Relaxed crystal structures

ScIn (P4/mmm), relaxed in LDA:
{"group": "P4/mmm", "cell": {"a": 3.163, "c": 4.144}, "sites": [["Sc", "1a", 0, 0, 0], ["In", "1d", 0.5, 0.5, 0.5]]}

ScAl2 (I41/amd), relaxed in LDA:
{"group": "I4_1/amd", "origin": 1, "cell": {"a": 4.048, "c": 25.233}, "sites": [["Sc", "8e", 0, 0, 0.078], ["Al", "8e", 0, 0, 0.2506], ["Al", "8e", 0, 0, 0.4158]]}

Sc2In3 (P4/m), relaxed in LDA:
{"group": "P4/m", "cell": {"a": 7.014, "c": 4.285}, "sites": [["Sc", "4j", 0.3769, 0.1974, 0], ["In", "1a", 0, 0, 0], ["In", "1d", 0.5, 0.5, 0.5], ["In", "4k", 0.1033, 0.3152, 0.5]]}
